Relaxed surfaces of NW2Os (P63/mmc)

Miller indices refer to the conventional cell with roughly a = 2.8 Å, c = 28.7 Å. A slab's termination, or an adsorbate's site, needn't be the most stable one. Unless it was free, the lattice is the bulk crystal's, which may come from another functional.

A (0001) slab (8 N, 8 Os and 16 W atoms), relaxed in r2SCAN:
32
Lattice="2.8409 0 0 0 4.9205 0 0 0 43.4378" pbc="T T F"
N 0 4.797 7.645
W 1.42 0.84 8.673
W 0 3.258 8.777
Os 0 4.904 10.942
Os 1.42 2.497 10.994
W 1.42 0.821 13.108
W 0 3.288 13.112
N 0 0.004 14.548
N 1.42 2.462 14.552
W 1.42 0.823 15.963
W 0 3.283 15.963
Os 0 0.003 18.136
Os 1.42 2.459 18.137
W 1.42 0.82 20.311
W 0 3.28 20.31
N 0 0 21.719
N 1.42 2.46 21.718
W 0 1.64 23.127
W 1.42 4.1 23.128
Os 0 0.001 25.301
Os 1.42 2.458 25.302
W 0 1.637 27.475
W 1.42 4.098 27.475
N 1.42 2.456 28.89
N 0 4.919 28.886
W 0 1.639 30.329
W 1.42 4.093 30.326
Os 0 4.884 32.444
Os 1.42 2.477 32.495
W 1.42 4.123 34.661
W 0 1.621 34.765
N 1.42 2.583 35.793

A (0001) slab (4 N, 4 Os and 8 W atoms), relaxed in r2SCAN with the first 10 atoms held:
16
Lattice="2.8409 0 0 -1.4204 2.4603 0 0 0 41.2567" pbc="T T F"
Os 0 0 12.365
W 1.42 0.82 14.528
N 0 0 15.951
W 1.42 0.82 17.374
Os 0 0 19.538
W 1.42 0.82 21.719
N 0 0 23.126
W 0 1.64 24.532
Os 0 0 26.713
W 0 1.64 28.877
W 0 1.64 7.379
N 0 0 8.766
W 1.42 0.82 10.187
N 0 0 30.272
W 0 1.64 31.733
Os 0 0 33.755
